Relaxed point defects in LaYSe2F2 (R-3m)

Each is one defect in a periodic cell, named by the atoms that it adds and removes. Nearby atoms may have rearranged, and its site needn't be the most stable one. Unless it was free, the lattice is the bulk crystal's, which may come from another functional.

F in place of one Y atom (F17La8Se16Y7, charge +2), loosely relaxed in r2SCAN+rVV10:
48
Lattice="-8.3883 -7.2645 0 8.3883 -7.2645 0 2.0971 -6.0537 9.1038" pbc="T T T"
F 2.125 -6.189 0.12
La 2.145 -3.779 0.109
F 2.124 -8.648 0.155
F -0.026 -4.978 0.15
F 0.028 -12.194 0.274
F 6.299 -8.586 0.313
F -4.186 -4.962 0.294
F -6.229 -8.589 0.447
F -2.087 -8.636 0.362
F 4.341 -4.887 0.569
Se 1.893 -11.081 2.822
Se 6.34 -11.066 2.912
Se -4.01 -7.521 2.915
Se 4.16 -7.433 2.882
Se 0.065 -14.569 2.963
Se -0.254 -7.321 3.043
Se 1.887 -3.939 3.072
Y 4.064 -12.27 4.086
Y 1.916 -8.632 4.225
Se -2.032 -8.724 4.332
Y 2.199 -15.966 4.368
Y 6.344 -8.582 4.358
Y -4.473 -12.431 4.599
Y 0.187 -12.369 4.75
Y -0.288 -5.04 4.921
Se -4.041 -9.893 5.794
Se -0.138 -9.779 5.843
Se -2.134 -13.419 5.885
Se 0.123 -16.942 5.985
Se 2.314 -13.514 5.991
Se 4.143 -9.566 6.057
Se 2.017 -6.445 6.058
Se 5.477 -11.52 6.403
F 7.199 -13.441 6.584
F 6.331 -15.85 8.486
F -4.18 -12.263 8.526
F 0 -12.268 8.502
F -2.094 -15.877 8.557
F 2.099 -15.85 8.559
F 8.438 -12.188 8.636
F 2.151 -8.591 8.745
La 4.226 -17.075 8.824
La 0.024 -17.057 8.897
La 6.335 -13.415 8.879
La -2.078 -13.45 8.952
La 0.014 -9.786 8.951
La 2.106 -13.45 9.064
La 2.133 -6.183 9.075

F in place of one Y atom (F17La8Se16Y7, charge -2), relaxed in r2SCAN+rVV10:
48
Lattice="-8.3883 -7.2645 0 8.3883 -7.2645 0 2.0971 -6.0537 9.1038" pbc="T T T"
La 2.066 -3.586 0.03
La -4.216 -7.23 0.113
La -2.15 -10.862 0.197
La -0.022 -7.213 0.228
F -6.353 -8.437 0.337
F 2.102 -8.446 0.342
F 6.309 -8.399 0.344
F -4.191 -4.779 0.379
F 4.147 -4.82 0.404
F -0.035 -4.748 0.437
F -2.149 -8.449 0.529
F -3.159 -10.692 2.478
Se -1.374 -12.484 2.723
Se -0.07 -14.473 2.992
Se 4.147 -7.303 3.02
Se -4.367 -7.134 3.01
Se 2.075 -10.867 3.078
Se 6.329 -10.761 3.054
Se 0.032 -7.096 3.084
Se 2.011 -3.434 3.051
Y -3.969 -11.926 4.18
Y 4.291 -12.098 4.544
Y 1.989 -8.391 4.55
Y 6.204 -8.422 4.703
Y -0.009 -4.775 4.659
Y 2.377 -15.754 4.775
Y 0.248 -12.018 4.969
Se 2.268 -5.91 5.974
Se -2.116 -13.206 6.135
Se -4.05 -9.807 6.086
Se 4.119 -9.626 6.124
Se 0.038 -16.764 6.174
Se 6.3 -13.111 6.16
Se -0.001 -9.602 6.152
Se 2.291 -13.335 6.275
F 8.346 -12.043 8.652
F 2.078 -8.422 8.674
F -2.124 -15.704 8.77
F 6.298 -15.689 8.757
F -4.178 -12.082 8.824
F -0.003 -12.09 8.788
F 4.14 -12.05 8.855
La 2.072 -5.988 8.91
F 2.053 -15.676 9.008
F 2.103 -18.115 9.064
La 4.195 -16.909 9.051
La 6.27 -13.271 9.056
La -0.013 -9.631 9.096

F in place of one Y atom (F17La8Se16Y7, charge -4), relaxed in r2SCAN+rVV10:
48
Lattice="-8.3883 -7.2645 0 8.3883 -7.2645 0 2.0971 -6.0537 9.1038" pbc="T T T"
La -2.089 -10.964 0.072
La 2.115 -10.962 0.099
La -8.343 -7.315 0.084
La -4.033 -7.321 0.144
La -0.16 -7.32 0.122
La 2.08 -3.707 0.126
F -6.279 -8.544 0.216
F 2.085 -8.529 0.163
F 0.024 -12.202 0.344
F -4.162 -9.756 0.284
F -0.038 -9.746 0.327
F 4.172 -4.935 0.278
F 6.297 -8.515 0.361
F -4.133 -4.875 0.47
F -0.063 -4.871 0.466
F -2.088 -7.329 1.41
Se -2.102 -11.059 3.015
Se 6.284 -10.941 3.035
Se -4.594 -7.177 3.036
Se 0.467 -7.123 2.996
Se -0.034 -14.561 3.103
Se 2.103 -10.906 3.12
Se 4.254 -7.308 3.054
Se 2.083 -3.613 3.108
Y 4.217 -12.247 4.613
Y -4.159 -12.062 4.599
Y 6.288 -8.523 4.601
Y -0.032 -4.975 4.601
Y 2.105 -15.753 4.706
Y -0.052 -12.038 4.653
Y 2.103 -8.505 4.658
Se -0.063 -17.048 6.134
Se -2.144 -13.369 6.136
Se 0.058 -9.675 6.128
Se 2.095 -13.312 6.168
Se 6.3 -13.309 6.152
Se 4.249 -9.718 6.189
Se 2.124 -6.082 6.185
Se -4.403 -9.822 6.286
F -0.001 -14.733 8.403
F -0.018 -12.031 8.397
F 6.298 -15.801 8.824
F 8.408 -12.17 8.805
F 4.122 -12.132 8.841
F 2.106 -8.529 8.833
F -4.128 -12.159 8.913
La 0 -9.737 9.043
La 6.25 -13.372 9.072

F in place of one Y atom (F17La8Se16Y7, charge +1, atomic moments summing to 0.7 μB), relaxed in r2SCAN+rVV10:
48
Lattice="-8.3883 -7.2645 0 8.3883 -7.2645 0 2.0971 -6.0537 9.1038" pbc="T T T"
F 0.005 -5 0.019
F 2.137 -8.676 0.093
F 0.037 -12.209 0.24
F 2.145 -6.221 0.236
F 6.328 -8.632 0.345
F -4.18 -4.984 0.271
F -2.081 -8.674 0.408
F -6.216 -8.633 0.405
F 4.368 -4.842 0.583
Se 1.873 -11.013 2.814
Se -4.045 -7.388 2.946
Se 4.171 -7.384 2.853
Se -0.008 -14.536 2.953
Se 6.333 -11.064 2.953
Se 1.862 -3.878 2.993
Se -0.272 -7.273 3.057
Y 4.047 -12.126 4.224
Y 2.155 -15.921 4.303
Se -2.068 -8.673 4.326
Y 1.943 -8.56 4.263
Y 6.263 -8.575 4.404
Y -4.456 -12.324 4.472
Y 0.136 -12.325 4.706
Y -0.361 -5.116 5.042
Se -4.097 -9.842 5.793
Se -0.157 -9.753 5.841
Se -2.173 -13.348 5.886
Se 3.987 -9.523 5.948
Se 0.091 -16.944 5.958
Se 2.208 -13.485 6.01
Se 2.096 -6.278 6.033
Se 5.556 -11.771 6.527
F 7.495 -13.75 6.687
F -2.071 -15.87 8.48
F 6.348 -15.899 8.51
F 2.104 -15.86 8.562
F -4.168 -12.286 8.573
F 0.008 -12.304 8.571
F 8.454 -12.209 8.679
F 2.155 -8.608 8.71
La 4.23 -17.105 8.821
La 0.028 -17.075 8.86
La 6.372 -13.473 8.858
La -2.071 -13.475 8.983
La 0.031 -9.814 8.972
La 2.133 -13.472 9.088
La 4.279 -9.881 9.078
La 2.139 -6.218 9.065

F in place of one Y atom (F17La8Se16Y7, charge -3, atomic moments summing to 0.6 μB), loosely relaxed in r2SCAN+rVV10:
48
Lattice="-8.3883 -7.2645 0 8.3883 -7.2645 0 2.0971 -6.0537 9.1038" pbc="T T T"
La -0.131 -7.328 0.024
La -2.063 -10.973 0.098
La 2.135 -10.969 0.132
F 2.104 -8.525 0.13
La -8.315 -7.317 0.081
La 2.106 -3.706 0.142
F -6.251 -8.552 0.175
La -3.992 -7.324 0.154
F -4.134 -9.76 0.325
F 4.191 -4.948 0.257
F 0.043 -12.21 0.393
F -0.023 -9.738 0.36
F 6.307 -8.509 0.365
F -4.104 -4.883 0.501
F -0.043 -4.892 0.462
F -1.965 -7.291 1.434
Se -2.146 -11.051 3.032
Se 6.288 -10.928 3.04
Se 4.065 -7.266 3.049
Se -4.605 -7.222 3.005
Se 0.662 -7.1 2.968
Se -0.092 -14.556 3.095
Se 2.059 -3.623 3.117
Se 2.084 -10.892 3.157
Y 4.218 -12.268 4.563
Y -0.098 -12.042 4.64
Y 6.234 -8.505 4.572
Y 2.056 -15.75 4.692
Y -4.185 -12.019 4.653
Y -0.058 -4.9 4.668
Y 2.124 -8.589 4.831
Se -0.135 -17.003 6.134
Se -2.177 -13.384 6.139
Se 6.296 -13.391 6.073
Se 2.073 -13.3 6.124
Se -0.063 -9.637 6.101
Se 4.275 -9.772 6.216
Se 2.101 -6.07 6.203
Se -4.477 -9.794 6.317
F 0.012 -14.732 8.413
F -0.009 -12.029 8.367
F 6.314 -15.812 8.826
F 8.431 -12.167 8.763
F 4.143 -12.132 8.796
F 2.121 -8.541 8.823
F -4.1 -12.158 8.908
La 6.277 -13.38 9.002
La 0.017 -9.74 9.054

Se in place of one F atom (F15La8Se17Y8, charge -1), relaxed in r2SCAN+rVV10:
48
Lattice="-8.3883 -7.2645 0 8.3883 -7.2645 0 2.0971 -6.0537 9.1038" pbc="T T T"
La 2.135 -3.609 0.024
La 8.374 -7.283 0.064
F 2.101 -8.471 0.348
F -4.211 -4.821 0.335
F 0.012 -4.825 0.347
F -0.019 -12.103 0.406
F -6.3 -8.468 0.397
F 6.284 -8.514 0.394
F 4.211 -4.854 0.397
Se -2.088 -8.454 1.307
Se -2.109 -11.217 3.039
Se 2.072 -10.853 3.004
Se 6.299 -10.923 2.979
Se 4.186 -7.288 3.004
Se -4.492 -7.115 3.044
Se 0.288 -7.092 3.047
Se 2.113 -3.602 3.046
Se 0.009 -14.555 3.061
Y -2.099 -8.47 4.134
Y 6.274 -8.493 4.51
Y 2.097 -15.748 4.649
Y -4.206 -12.13 4.599
Y 0.004 -12.103 4.592
Y 4.188 -12.081 4.557
Y 2.11 -8.474 4.609
Y 0.003 -4.83 4.602
Se 6.277 -13.414 5.998
Se -4.072 -9.653 6.013
Se -0.101 -9.621 5.993
Se -0.046 -16.946 6.093
Se -2.098 -13.378 6.089
Se 2.107 -13.28 6.105
Se 4.208 -9.684 6.11
Se 2.103 -6.044 6.167
F 2.11 -15.75 8.514
F -0.005 -12.078 8.524
F -2.117 -15.747 8.586
F 6.284 -15.74 8.691
F 8.387 -12.176 8.69
F -4.26 -12.075 8.709
F 4.26 -12.073 8.688
F 2.104 -8.477 8.707
La 4.157 -16.927 9.048
La -0.005 -9.711 9.018
La -0.003 -17.014 9.073
La -2.164 -13.269 9.056
La 2.163 -13.264 9.06
La 6.301 -13.343 9.063

Se in place of one La atom (F16La7Se17Y8, charge -1), relaxed in r2SCAN+rVV10:
48
Lattice="-8.3883 -7.2645 0 8.3883 -7.2645 0 2.0971 -6.0537 9.1038" pbc="T T T"
La -4.26 -7.241 0.024
La -0.008 -7.209 0.014
La -2.135 -3.552 0.023
La 2.169 -3.56 0.027
La 4.184 -7.315 0.096
F -0.009 -11.902 0.434
F -2.078 -8.459 0.414
F 4.272 -4.85 0.38
F 0.011 -4.734 0.364
F 2.103 -8.481 0.462
F -4.156 -4.761 0.505
F -6.082 -8.591 0.588
F 5.879 -8.673 0.989
Se -0.028 -14.53 2.936
Se 2.136 -10.942 3.02
Se -2.078 -10.827 3.025
Se 6.231 -10.974 3.059
Se -0.004 -7.276 3.057
Se -4.155 -7.237 3.062
Se 2.111 -3.75 3.093
Se 4.047 -7.145 3.165
Y 2.025 -15.723 4.433
Y 6.289 -8.441 4.44
Y 0.005 -12.196 4.482
Y 2.057 -8.613 4.532
Y -0.105 -4.818 4.522
Y 4.173 -12.13 4.634
Y -4.048 -11.991 4.598
Y -2.097 -8.443 4.612
Se -0.031 -16.954 6.028
Se -2.063 -13.342 6.075
Se 2.071 -13.345 6.083
Se 6.293 -13.308 6.148
Se -0.012 -9.738 6.084
Se 4.192 -9.673 6.089
Se -4.255 -9.608 6.05
Se 2.089 -6.073 6.103
Se 1.364 -6.462 8.258
F 6.248 -15.74 8.515
F -4.006 -12.017 8.537
F -2.018 -15.75 8.59
F 2.119 -15.622 8.587
F 8.412 -12.135 8.581
F 2.144 -8.408 8.596
F 0.001 -12.063 8.776
F 4.204 -12.093 8.795
La 0.082 -16.926 9.048
La 4.159 -17.019 9.062

Se in place of one La atom (F16La7Se17Y8, charge -3), relaxed in r2SCAN+rVV10:
48
Lattice="-8.3883 -7.2645 0 8.3883 -7.2645 0 2.0971 -6.0537 9.1038" pbc="T T T"
La 0.014 -7.303 0.058
La 4.292 -7.298 0.068
La -2.045 -3.583 0.073
F -6.16 -8.554 0.399
F -2.014 -8.523 0.424
F 2.133 -8.552 0.464
F -0.005 -4.905 0.47
F -4.124 -4.796 0.545
F 0.091 -11.746 0.7
F 6.005 -5.895 0.841
F 5.926 -8.752 0.979
Se 0.025 -14.501 2.897
Se 2.14 -10.926 3.009
Se -2.089 -10.789 3.002
Se -4.164 -7.26 3
Se 2.045 -3.691 3.045
Se 6.435 -11.073 3.133
Se -0.01 -7.211 3.141
Se 3.994 -7.204 3.121
Y 6.312 -8.459 4.28
Y 2.015 -15.7 4.421
Y -0.015 -12.197 4.437
Y 4.211 -12.107 4.538
Y -4.113 -11.989 4.481
Y 2.019 -8.634 4.563
Y -2.109 -8.457 4.588
Y 0.061 -4.875 4.953
Se -0.076 -16.777 6.02
Se -2.083 -13.365 5.989
Se 4.246 -9.681 6.014
Se -4.279 -9.642 6.019
Se 2.391 -6.218 6.034
Se 6.132 -13.372 6.14
Se 2.08 -13.297 6.072
Se -0.058 -9.778 6.082
Se 9.405 -12.743 7.773
F 6.303 -15.779 8.505
F 2.154 -15.681 8.479
F -3.961 -12.005 8.498
F 2.086 -8.679 8.557
F 0.003 -12.137 8.736
F 6.279 -10.92 8.672
F -1.994 -15.743 8.794
La 0.1 -17.076 9.034
La 4.214 -17.022 9.046
F 4.188 -12.16 8.98
La -2.147 -13.336 9.074
La 4.173 -9.619 9.054

Se in place of one La atom (F16La7Se17Y8, charge -5), loosely relaxed in r2SCAN+rVV10:
48
Lattice="-8.3883 -7.2645 0 8.3883 -7.2645 0 2.0971 -6.0537 9.1038" pbc="T T T"
La -2.102 -11.102 0.01
La 4.291 -7.231 0.01
F 2.08 -6.093 0.012
La -0.022 -7.332 0.108
La -2.045 -3.586 0.078
F -6.148 -8.559 0.38
F 2.066 -8.563 0.382
F -2.069 -8.478 0.447
F -0.049 -4.942 0.474
F -4.123 -4.814 0.516
F 0.097 -11.774 0.679
F 6.038 -8.756 0.799
F 4.631 -5.082 1.566
Se 0.089 -14.509 2.945
Se 4.2 -7.669 2.946
Se 2.183 -10.923 2.986
Se -1.782 -10.723 3.014
Se -4.115 -7.287 2.96
Se 1.966 -3.653 3.025
Se 6.553 -11.087 3.178
Se 0.041 -7.182 3.184
Y -4.067 -12.236 3.886
Y 6.445 -8.523 4.413
Y 2.124 -15.734 4.452
Y 0.107 -12.193 4.514
Y 4.272 -12.091 4.466
Y -2.06 -8.499 4.621
Y 2.141 -8.508 4.621
Y 0.183 -4.934 5.229
Se 2.648 -6.121 5.805
Se -2.07 -13.331 5.906
Se -4.2 -9.838 5.891
Se 4.302 -9.739 6.035
Se 0.083 -16.739 6.098
Se 6.096 -13.427 6.108
Se 2.2 -13.31 6.103
Se 0.041 -9.755 6.125
Se 8.943 -12.512 8.067
F 6.194 -10.912 8.302
F 6.256 -15.789 8.524
F 2.082 -15.699 8.509
F -3.991 -12.016 8.533
F 2.129 -8.725 8.57
F -0.014 -12.155 8.658
F -2.003 -15.757 8.803
La 4.166 -17.019 8.975
La -2.164 -13.335 9.01
La 4.206 -9.661 9.072

Se in place of one La atom (F16La7Se17Y8, charge -2, atomic moments summing to 0.7 μB), loosely relaxed in r2SCAN+rVV10:
48
Lattice="-8.3883 -7.2645 0 8.3883 -7.2645 0 2.0971 -6.0537 9.1038" pbc="T T T"
La -0.055 -7.278 0.064
F 4.038 -4.778 0.07
La -2.11 -3.553 0.057
La 4.145 -7.305 0.176
F -0.004 -11.912 0.414
F -2.11 -8.514 0.465
F -0.043 -4.866 0.491
F -4.178 -4.787 0.508
F -6.148 -8.559 0.558
F 2.054 -8.542 0.559
F 6.039 -5.982 0.577
F 5.866 -8.727 0.943
Se 0.033 -14.508 2.902
Se 2.179 -11.013 3
Se -1.982 -10.783 3.001
Se -4.078 -7.246 3.048
Se 6.431 -11.038 3.123
Se 2.111 -3.678 3.055
Se 0.077 -7.211 3.152
Se 4.069 -7.194 3.176
Y 6.368 -8.456 4.35
Y 2.077 -15.661 4.416
Y 0.04 -12.23 4.492
Y -4.027 -11.946 4.455
Y 2.088 -8.708 4.531
Y 4.261 -12.129 4.584
Y -2.021 -8.448 4.625
Y 0.127 -4.784 4.761
Se 0.015 -16.791 6.021
Se -2.071 -13.34 6
Se 4.295 -9.717 6.015
Se -4.228 -9.636 6.005
Se 2.148 -13.316 6.089
Se 0.025 -9.785 6.084
Se 2.526 -6.287 6.052
Se 6.329 -13.304 6.195
Se 9.313 -12.952 7.55
F 6.209 -15.747 8.509
F -4.025 -12.032 8.497
F -2.066 -15.696 8.576
F 2.085 -15.658 8.579
F 2.017 -8.607 8.586
F -0.031 -12.124 8.742
F 4.1 -12.177 8.802
La 4.144 -17.035 9.034
La -0.004 -17.029 9.063
La -2.189 -13.322 9.09
La 4.087 -9.57 9.059

Se in place of one La atom (F16La7Se17Y8, charge -4, atomic moments summing to 0.7 μB), loosely relaxed in r2SCAN+rVV10:
48
Lattice="-8.3883 -7.2645 0 8.3883 -7.2645 0 2.0971 -6.0537 9.1038" pbc="T T T"
La 4.349 -7.262 0.045
La 0.029 -7.324 0.062
La -2.041 -3.593 0.062
F -6.144 -8.568 0.407
F 2.135 -8.555 0.423
F -2.007 -8.515 0.442
F -0.008 -4.916 0.477
F -4.108 -4.807 0.562
F 0.116 -11.819 0.664
F 6.017 -8.739 0.887
F 5.775 -5.755 1.145
Se 0.052 -14.497 2.915
Se 2.142 -10.876 3.013
Se -2.062 -10.748 3.033
Se -4.164 -7.269 2.981
Se 2.041 -3.705 3.037
Se 6.46 -11.058 3.128
Se 4.037 -7.32 3.063
Se 0.004 -7.21 3.153
Y 6.344 -8.463 4.284
Y 2.026 -15.702 4.43
Y -0.005 -12.177 4.43
Y -4.134 -12.095 4.432
Y 4.212 -12.101 4.501
Y 2.065 -8.544 4.624
Y -2.111 -8.442 4.616
Y 0.077 -4.902 4.996
Se -0.06 -16.748 6.011
Se -2.059 -13.37 5.984
Se -4.282 -9.695 5.997
Se 4.277 -9.707 6.009
Se 6.059 -13.37 6.118
Se 2.086 -13.287 6.063
Se -0.049 -9.777 6.092
Se 2.5 -6.224 6.065
Se 9.007 -12.557 7.686
F 6.311 -15.798 8.511
F 2.149 -15.705 8.509
F -3.935 -12.014 8.511
F 2.098 -8.694 8.545
F 6.246 -10.899 8.615
F 0.012 -12.15 8.71
F -1.98 -15.744 8.783
La 4.222 -17.023 9.038
F 4.183 -12.156 8.98
La 4.179 -9.628 9.039
La 0.091 -17.152 9.06
La -2.126 -13.354 9.065

Se in place of one Y atom (F16La8Se17Y7, charge +1), relaxed in r2SCAN+rVV10:
48
Lattice="-8.3883 -7.2645 0 8.3883 -7.2645 0 2.0971 -6.0537 9.1038" pbc="T T T"
La -2.099 -10.895 -0.001
F -2.092 -8.468 0.35
F -0.013 -12.11 0.408
F -6.288 -8.463 0.387
F 2.086 -8.468 0.405
F 6.292 -8.476 0.366
F -4.195 -4.86 0.419
F 0 -4.862 0.401
F 4.202 -4.848 0.408
Se 0.014 -14.512 3.009
Se 2.102 -10.916 3.015
Se 6.292 -10.904 3.017
Se 4.189 -7.251 2.993
Se 2.081 -3.651 3.025
Se -2.098 -10.73 3.082
Se -4.071 -7.374 3.081
Se -0.134 -7.366 3.078
Y 2.079 -15.75 4.545
Y -4.191 -12.111 4.539
Y 4.191 -12.125 4.527
Se -2.098 -8.485 4.542
Y 2.114 -8.478 4.535
Y 6.285 -8.48 4.541
Y -0.007 -4.863 4.54
Y -0.006 -12.107 4.553
Se 6.284 -13.499 5.994
Se -4.066 -9.599 5.999
Se -0.129 -9.594 6
Se 0.003 -16.984 6.077
Se -2.102 -13.326 6.063
Se 2.086 -13.315 6.064
Se 4.177 -9.724 6.07
Se 2.107 -6.048 6.057
F 2.105 -15.753 8.675
F 6.283 -15.752 8.732
F -2.098 -15.745 8.708
F -4.197 -12.092 8.674
F -0.001 -12.095 8.658
F 4.205 -12.111 8.675
F 8.38 -12.108 8.673
F 2.094 -8.492 8.691
La 4.194 -16.95 9.102
La -2.094 -13.319 9.078
La 2.095 -13.322 9.082
La 6.292 -13.325 9.081
La -0.005 -9.689 9.101
La 4.196 -9.687 9.101
La 2.095 -6.058 9.077

Se in place of one Y atom (F16La8Se17Y7, charge -1), relaxed in r2SCAN+rVV10:
48
Lattice="-8.3883 -7.2645 0 8.3883 -7.2645 0 2.0971 -6.0537 9.1038" pbc="T T T"
La -0.001 -14.522 0.025
La 2.113 -10.909 0.003
F -4.196 -9.698 -0.001
F -0.018 -9.688 0.072
La 2.075 -3.652 0.071
F -6.311 -8.48 0.334
F 2.116 -8.469 0.271
F 4.183 -4.873 0.344
F -4.214 -4.844 0.334
F 0.01 -12.138 0.359
F 6.29 -8.444 0.442
F 0.007 -4.833 0.404
Se 0.069 -14.476 3.043
Se -2.107 -11.068 2.974
Se 6.293 -10.906 3.032
Se -2.092 -8.489 2.974
Se -4.345 -7.201 2.957
Se 0.181 -7.218 2.972
Se 4.127 -7.211 3.032
Se 2.156 -10.925 3.07
Se 2.055 -3.661 3.073
Y 6.276 -8.419 4.464
Y 2.094 -15.815 4.654
Y -4.28 -12.076 4.685
Y 0.076 -12.066 4.656
Y 4.279 -12.09 4.677
Y 2.115 -8.561 4.675
Y -0.085 -4.854 4.67
Se -0.089 -16.919 6.08
Se 2.151 -13.352 6.102
Se -2.104 -13.311 6.061
Se 6.284 -13.323 6.1
Se 4.288 -9.632 6.147
Se 2.04 -6.103 6.135
Se 0.094 -9.77 6.168
Se -4.326 -9.732 6.173
F -0.004 -14.537 8.55
F -4.185 -12.136 8.717
F 4.16 -12.097 8.718
F 8.401 -12.095 8.688
F 6.314 -15.74 8.761
F 2.087 -8.47 8.783
La 6.286 -13.313 9.041
La 0.001 -16.945 9.07
La -2.085 -13.335 9.055
La 2.076 -13.331 9.085
F -0.004 -12.11 9.083
La -0.005 -9.667 9.102

Se in place of one Y atom (F16La8Se17Y7, charge -3), loosely relaxed in r2SCAN+rVV10:
48
Lattice="-8.3883 -7.2645 0 8.3883 -7.2645 0 2.0971 -6.0537 9.1038" pbc="T T T"
La -4.124 -7.205 0.025
F 2.176 -8.4 0.105
F 6.403 -8.378 0.223
F -6.243 -8.418 0.315
F -2.054 -8.41 0.268
F 0.052 -4.766 0.322
F 4.254 -4.784 0.279
F 0.099 -12.096 0.382
F -4.107 -4.823 0.426
Se -0.113 -14.51 2.888
Se -2.083 -11.07 2.867
Se 0.083 -7.207 2.899
Se 2.145 -3.632 2.94
Se 2.133 -10.928 2.96
Se 6.304 -10.913 2.952
Se -4.239 -7.277 2.968
Se 4.196 -7.185 2.985
Y 2.003 -15.64 4.291
Y 2.061 -8.467 4.39
Y 4.239 -12.21 4.53
Y -0.044 -12.045 4.483
Y 6.221 -8.487 4.463
Y -0.009 -4.907 4.495
Y -4.07 -11.934 4.658
Se -0.068 -16.928 5.991
Se 2.071 -13.361 6.01
Se 4.159 -9.69 6.012
Se 2.109 -6.138 6.001
Se -2.044 -13.438 6.057
Se 6.327 -13.183 6.12
Se 0.204 -9.762 6.093
Se -2.842 -9.759 6.221
Se 3.11 -17.192 6.342
F -4.1 -12.073 8.647
F 8.483 -12.019 8.63
F -2.044 -15.69 8.726
F 0.059 -12.054 8.695
F 4.237 -12.017 8.714
F 2.175 -8.418 8.702
F 2.152 -15.676 8.949
La 4.307 -16.907 9.043
La -6.211 -13.234 8.979
La 6.371 -13.229 9.035
La 0.062 -9.636 9.025
La 4.258 -9.627 9.037
La 0.088 -16.897 9.086
F 6.403 -15.661 9.086
La 2.158 -13.252 9.087

Se in place of one Y atom (F16La8Se17Y7, charge -2, atomic moments summing to 0.7 μB), loosely relaxed in r2SCAN+rVV10:
48
Lattice="-8.3883 -7.2645 0 8.3883 -7.2645 0 2.0971 -6.0537 9.1038" pbc="T T T"
La 2.141 -10.933 0.042
La -8.347 -7.278 0.033
La -0.034 -7.293 0.005
La -2.069 -10.929 0.06
F -4.167 -9.724 0.104
La 2.095 -3.674 0.101
F 0.004 -9.709 0.207
F -6.279 -8.505 0.231
F 2.128 -8.484 0.18
F 4.189 -4.906 0.343
F 0.045 -12.171 0.361
F 6.317 -8.466 0.397
F -4.149 -4.863 0.399
F -0.005 -4.85 0.441
Se -2.235 -7.834 2.791
Se 0.373 -7.155 2.924
Se -4.656 -7.126 2.908
Se -2.124 -11.071 2.991
Se 6.279 -10.941 3.045
Se 4.152 -7.275 3.048
Se 0.038 -14.541 3.074
Se 2.136 -10.905 3.102
Se 2.052 -3.621 3.107
Y 6.274 -8.469 4.498
Y -4.209 -12.056 4.607
Y -0.024 -12.039 4.6
Y -0.071 -4.91 4.642
Y 2.055 -15.823 4.75
Y 4.239 -12.134 4.675
Y 2.088 -8.547 4.697
Se -0.119 -16.996 6.115
Se -2.13 -13.358 6.075
Se 2.09 -13.323 6.112
Se 6.274 -13.328 6.107
Se 0.034 -9.717 6.134
Se 2.079 -6.082 6.133
Se -4.323 -9.746 6.202
Se 4.263 -9.669 6.159
F 0.031 -14.606 8.529
F 0.024 -12.083 8.729
F 4.16 -12.103 8.732
F 8.425 -12.119 8.72
F 6.329 -15.765 8.796
F -4.133 -12.139 8.773
F 2.115 -8.498 8.785
La 6.301 -13.331 9.048
La -2.006 -13.355 9.098
La 0.02 -9.685 9.069

La in place of one F atom (F15La9Se16Y8, charge +2), relaxed in r2SCAN+rVV10:
48
Lattice="-8.3883 -7.2645 0 8.3883 -7.2645 0 2.0971 -6.0537 9.1038" pbc="T T T"
La 2.065 -10.888 0.047
La 4.22 -7.328 0.006
La 2.142 -3.617 0.01
F -6.262 -8.481 0.143
La -2.093 -3.63 0.072
F -3.974 -9.579 0.217
F 2.089 -8.485 0.185
F -4.237 -4.836 0.222
F -0.03 -12.141 0.263
F -0.206 -9.596 0.253
F -2.099 -6.217 0.285
F 4.237 -4.867 0.258
F 0.053 -4.831 0.256
F 6.293 -8.515 0.481
La -2.099 -8.439 1.613
Se 0.027 -14.5 2.928
Se -2.124 -10.931 3.003
Se 6.278 -10.941 3.015
Se 2.138 -10.842 3.022
Se 0.072 -7.271 3.044
Se -4.246 -7.187 2.999
Se 4.107 -7.236 2.986
Se 2.079 -3.636 2.979
Y 6.266 -8.446 4.371
Y 2.081 -15.744 4.459
Y -4.255 -12.104 4.537
Y 0.037 -12.102 4.466
Y -0.01 -4.839 4.544
Y 4.205 -12.051 4.594
Y 2.129 -8.487 4.634
Y -2.094 -8.486 4.895
Se -2.084 -13.327 5.938
Se -0.042 -16.877 5.955
Se 2.073 -13.349 6.006
Se 6.292 -13.25 6.117
Se -4.319 -9.691 6.139
Se 4.286 -9.619 6.105
Se 2.077 -6.037 6.066
Se 0.054 -9.796 6.168
F 8.391 -12.249 8.538
F -4.276 -12.072 8.592
F 4.284 -12.07 8.598
F 6.304 -15.756 8.734
F 2.092 -8.496 8.742
La 0.01 -17.189 8.815
La -2.255 -13.199 8.797
La 2.276 -13.2 8.881
La 2.081 -6.124 9.052

La in place of one F atom (F15La9Se16Y8, charge +4), loosely relaxed in r2SCAN+rVV10:
48
Lattice="-8.3883 -7.2645 0 8.3883 -7.2645 0 2.0971 -6.0537 9.1038" pbc="T T T"
F -0.586 -9.287 0.019
F -2.061 -6.69 0.027
La 2.123 -3.585 0.036
La 0.007 -0.044 0.017
La 2.13 -10.858 0.122
F -6.155 -8.478 0.117
La 4.24 -7.298 0.109
La -2.069 -3.552 0.098
F 2.04 -8.479 0.199
F -4.142 -4.828 0.194
F -0.001 -4.848 0.178
F -0.029 -11.975 0.299
F 4.283 -4.711 0.257
F 6.29 -8.515 0.592
La -2.073 -8.422 1.774
Se 0.017 -14.536 2.91
Se 6.274 -11.05 2.999
Se 4.005 -7.282 3.032
Se -4.247 -7.206 3.015
Se 2.044 -3.722 2.964
Se -2.195 -10.884 3.092
Se 2.144 -10.799 3.051
Se 0.05 -7.364 3.214
Y 6.221 -8.511 4.27
Y 2.07 -15.818 4.383
Y 0.021 -12.125 4.363
Y -4.31 -12.153 4.549
Y 4.191 -12.064 4.583
Y -0.02 -4.877 4.573
Y 2.138 -8.521 4.781
Y -2.118 -8.536 5.271
Se -0.08 -16.876 5.838
Se -2.081 -13.395 5.807
Se 2.032 -13.404 5.868
Se 4.33 -9.669 6.147
Se 6.25 -13.215 6.208
Se 0.069 -9.938 6.238
Se -4.423 -9.752 6.215
Se 2.058 -6.035 6.153
La 0.036 -17.241 8.633
F 6.313 -15.709 8.641
La -2.316 -13.104 8.588
La 2.399 -13.121 8.628
F 8.409 -12.292 8.636
F -4.318 -12.007 8.75
F 4.381 -12.008 8.726
F 2.118 -8.452 8.786
F -1.421 -15.321 9.082
